Relaxed point defects in Pb2SbI (R-3m)

Each is one defect in a periodic cell, named by the atoms that it adds and removes. Nearby atoms may have rearranged, and its site needn't be the most stable one. Unless it was free, the lattice is the bulk crystal's, which may come from another functional.

One interstitial C atom (CI12Pb24Sb12, charge +2), loosely relaxed in r2SCAN+rVV10:
49
Lattice="-9.2028 2.6566 -7.7628 -2.3007 -9.2981 -7.7628 -11.5035 1.3283 7.7628" pbc="T T T"
I -11.491 -3.974 -11.557
Pb -11.538 -6.67 -9.424
Pb -6.831 -6.588 -9.36
Pb -13.801 -2.651 -9.37
Pb -9.124 -2.614 -9.344
Sb -9.2 -5.321 -7.806
Sb -18.384 -5.275 -7.695
Sb -13.836 -5.344 -7.737
Sb -11.466 -1.357 -7.707
Sb -16.077 -1.319 -7.683
Sb -9.245 2.633 -7.736
Pb -9.238 -7.922 -6.135
Pb -4.608 -7.866 -6.058
Pb -11.481 -4.079 -6.137
Pb -20.776 -4.024 -6.104
Pb -16.056 -3.985 -6.054
Pb -13.741 0.041 -6.1
Pb -7.05 -4.05 -6.014
Pb -9.145 -0.065 -6.045
I -18.635 -2.762 -3.883
I -13.509 -2.816 -3.902
I -11.458 1.335 -3.887
I -16.137 1.593 -3.88
I -11.585 -6.695 -3.79
I -6.918 -6.675 -3.804
I -16.074 -6.631 -3.808
I -9.24 -2.653 -3.806
I -4.646 -2.681 -3.825
I -6.884 1.333 -3.796
Pb -16.029 -1.344 -2.589
Pb -9.16 -5.279 -1.605
Pb -2.347 -1.37 -1.647
Pb -6.88 -1.329 -1.602
Pb -13.838 2.599 -1.564
Pb -13.791 -5.306 -1.535
Pb -11.564 -1.296 -1.548
Pb -18.397 2.668 -1.53
C -16.16 -1.362 -0.15
Sb -14.155 -0.203 -0.076
Sb -16.103 -3.641 -0.017
Sb -18.099 -0.175 -0.008
Sb -9.226 -0.01 0.034
Sb -4.585 0.047 0.043
Sb -11.469 -3.982 0.058
Pb -11.597 1.269 1.643
Pb -9.185 -2.627 1.697
Pb -13.682 -2.695 1.766
Pb -16.086 1.461 1.77
I -11.48 -1.332 3.952

One interstitial C atom (CI12Pb24Sb12), loosely relaxed in r2SCAN+rVV10:
49
Lattice="-9.2028 2.6566 -7.7628 -2.3007 -9.2981 -7.7628 -11.5035 1.3283 7.7628" pbc="T T T"
Sb -11.5 -6.594 -15.451
I -11.542 -3.936 -11.658
Pb -7.108 -6.815 -9.475
Pb -13.808 -2.611 -9.432
Pb -9.22 -2.617 -9.426
Pb -11.466 -6.584 -9.348
Sb -18.42 -5.199 -7.777
Sb -13.784 -5.237 -7.758
Sb -9.116 -5.239 -7.762
Sb -11.523 -1.298 -7.792
Sb -16.12 -1.343 -7.716
Pb -9.218 0.026 -6.153
Pb -9.124 -7.936 -6.135
Pb -16.121 -3.999 -6.058
Pb -11.457 -3.95 -6.131
Pb -20.693 -3.893 -6.074
Pb -6.616 -3.814 -6.148
Pb -13.857 -0.041 -6.06
Pb -4.693 -8.103 -5.96
I -11.256 -6.624 -4.025
I -7.021 1.298 -3.974
I -16.11 -6.665 -3.933
I -6.888 -6.486 -3.914
I -16.067 1.426 -3.884
I -18.396 -2.682 -3.832
I -13.76 -2.695 -3.85
I -9.257 -2.588 -3.835
I -11.527 1.208 -3.779
I -4.634 -2.459 -3.748
Pb -13.507 -5.383 -1.803
Pb -13.809 2.778 -1.668
Pb -9.288 -5.147 -1.587
Pb -6.977 -1.366 -1.572
Pb -11.511 -1.256 -1.591
Pb -2.234 -1.281 -1.614
Pb -18.458 2.726 -1.63
Pb -16.07 -1.392 -1.379
Sb -16.041 -4.721 -0.372
Sb -4.604 -0.111 -0.005
Sb -18.454 0.146 -0.04
Sb -13.742 0.207 0.016
Sb -11.583 -3.874 0.117
Sb -9.196 0.046 0.057
C -16.118 -2.777 0.497
Pb -14.141 -2.46 1.643
Pb -16.119 1.457 1.594
Pb -9.206 -2.604 1.722
Pb -11.477 1.402 1.686
I -11.473 -1.231 3.898

One interstitial C atom (CI12Pb24Sb12, charge -2), relaxed in r2SCAN+rVV10:
49
Lattice="-9.2028 2.6566 -7.7628 -2.3007 -9.2981 -7.7628 -11.5035 1.3283 7.7628" pbc="T T T"
Sb -11.523 -6.625 -15.418
I -11.533 -3.916 -11.645
Pb -7.075 -6.775 -9.559
Pb -11.46 -6.547 -9.37
Pb -13.812 -2.606 -9.421
Pb -9.24 -2.595 -9.42
Sb -4.582 -6.087 -8.054
Sb -18.399 -5.21 -7.772
Sb -9.104 -5.236 -7.772
Sb -13.804 -5.238 -7.739
Sb -16.131 -1.339 -7.71
Sb -11.561 -1.311 -7.749
Pb -9.118 -7.919 -6.165
Pb -6.506 -3.795 -6.23
Pb -11.435 -3.964 -6.121
Pb -9.221 -0.012 -6.119
Pb -16.124 -3.98 -6.036
Pb -20.696 -3.945 -6.038
Pb -13.888 -0.009 -6.033
Pb -4.657 -8.114 -5.868
I -11.235 -6.618 -4.017
I -16.106 -6.682 -3.929
I -6.905 -6.46 -3.927
I -7.116 1.223 -3.931
I -16.121 1.465 -3.927
I -13.795 -2.714 -3.817
I -18.381 -2.626 -3.811
I -9.241 -2.612 -3.836
I -4.647 -2.491 -3.741
I -11.557 1.154 -3.72
Pb -13.595 -5.463 -1.781
Pb -13.784 2.804 -1.742
Pb -9.281 -5.161 -1.619
Pb -11.548 -1.308 -1.571
Pb -6.939 -1.35 -1.564
Pb -2.241 -1.317 -1.628
Pb -18.459 2.754 -1.607
Pb -16.036 -1.321 -1.441
Sb -18.469 0.165 -0.051
Sb -4.573 -0.084 0.009
Sb -9.212 0.04 0.029
Sb -13.727 0.278 0.026
Sb -11.602 -3.97 0.095
C -16.029 -2.719 0.377
Pb -14.094 -2.421 1.579
Pb -16.129 1.462 1.617
Pb -9.24 -2.606 1.677
Pb -11.44 1.41 1.716
I -11.437 -1.229 3.893

One interstitial C atom (CI12Pb24Sb12, charge -1, atomic moments summing to 0.5 μB), relaxed in r2SCAN+rVV10:
49
Lattice="-9.2028 2.6566 -7.7628 -2.3007 -9.2981 -7.7628 -11.5035 1.3283 7.7628" pbc="T T T"
Sb -11.498 -6.601 -15.466
I -11.532 -3.938 -11.656
Pb -7.088 -6.798 -9.517
Pb -11.459 -6.569 -9.356
Pb -13.805 -2.611 -9.432
Pb -9.223 -2.613 -9.422
Sb -4.551 -6.057 -8.103
Sb -18.414 -5.2 -7.779
Sb -13.788 -5.237 -7.753
Sb -9.101 -5.244 -7.76
Sb -11.534 -1.303 -7.779
Sb -16.121 -1.342 -7.719
Pb -6.598 -3.805 -6.155
Pb -9.116 -7.935 -6.14
Pb -16.126 -3.989 -6.051
Pb -11.447 -3.953 -6.123
Pb -20.699 -3.914 -6.065
Pb -13.865 -0.027 -6.052
Pb -9.221 0.032 -6.143
Pb -4.659 -8.115 -5.951
I -11.253 -6.626 -4.02
I -7.064 1.272 -3.964
I -16.101 -6.665 -3.938
I -6.884 -6.492 -3.928
I -13.774 -2.691 -3.851
I -16.086 1.422 -3.898
I -18.394 -2.655 -3.831
I -9.258 -2.59 -3.835
I -4.638 -2.458 -3.746
I -11.544 1.193 -3.744
Pb -13.537 -5.386 -1.795
Pb -13.803 2.774 -1.687
Pb -9.285 -5.149 -1.601
Pb -6.964 -1.358 -1.573
Pb -11.526 -1.276 -1.583
Pb -2.24 -1.294 -1.627
Pb -18.451 2.726 -1.628
Pb -16.072 -1.377 -1.376
Sb -4.595 -0.1 -0.003
Sb -9.201 0.046 0.045
Sb -18.466 0.155 -0.036
Sb -13.737 0.222 0.029
Sb -11.588 -3.907 0.111
C -16.106 -2.755 0.484
Pb -14.137 -2.455 1.64
Pb -16.124 1.462 1.604
Pb -9.218 -2.606 1.704
Pb -11.465 1.401 1.698
I -11.453 -1.232 3.894

One interstitial C atom (CI12Pb24Sb12, charge +1, atomic moments summing to 0.5 μB), loosely relaxed in r2SCAN+rVV10:
49
Lattice="-9.2028 2.6566 -7.7628 -2.3007 -9.2981 -7.7628 -11.5035 1.3283 7.7628" pbc="T T T"
I -11.489 -3.998 -11.561
Pb -11.53 -6.665 -9.412
Pb -6.808 -6.606 -9.37
Pb -13.792 -2.647 -9.38
Pb -9.137 -2.594 -9.356
Sb -9.185 -5.316 -7.837
Sb -18.375 -5.295 -7.704
Sb -13.83 -5.333 -7.738
Sb -16.077 -1.321 -7.692
Sb -11.483 -1.339 -7.695
Sb -9.252 2.626 -7.737
Pb -9.225 -7.909 -6.143
Pb -4.6 -7.852 -6.056
Pb -11.461 -4.075 -6.143
Pb -20.762 -4.014 -6.126
Pb -16.061 -3.981 -6.056
Pb -7.056 -4.043 -6.003
Pb -9.144 -0.059 -6.031
Pb -13.762 0.032 -6.038
I -18.62 -2.758 -3.897
I -13.527 -2.828 -3.918
I -11.455 1.34 -3.883
I -16.139 1.599 -3.894
I -11.579 -6.693 -3.797
I -6.926 -6.68 -3.811
I -16.061 -6.637 -3.823
I -9.252 -2.66 -3.806
I -4.656 -2.683 -3.822
I -6.896 1.341 -3.797
Pb -16.036 -1.337 -2.513
Pb -2.341 -1.366 -1.666
Pb -9.165 -5.289 -1.598
Pb -11.57 -1.262 -1.573
Pb -6.867 -1.32 -1.612
Pb -13.813 2.567 -1.574
Pb -13.806 -5.303 -1.541
Pb -18.399 2.673 -1.543
C -16.177 -1.366 -0.106
Sb -11.482 -3.97 0.043
Sb -16.114 -3.666 -0.005
Sb -18.134 -0.168 -0.014
Sb -14.148 -0.206 -0.025
Sb -9.214 -0.015 0.035
Sb -4.574 0.025 0.054
Pb -11.579 1.278 1.589
Pb -9.188 -2.64 1.698
Pb -13.695 -2.697 1.794
Pb -16.099 1.438 1.789
I -11.469 -1.317 3.941
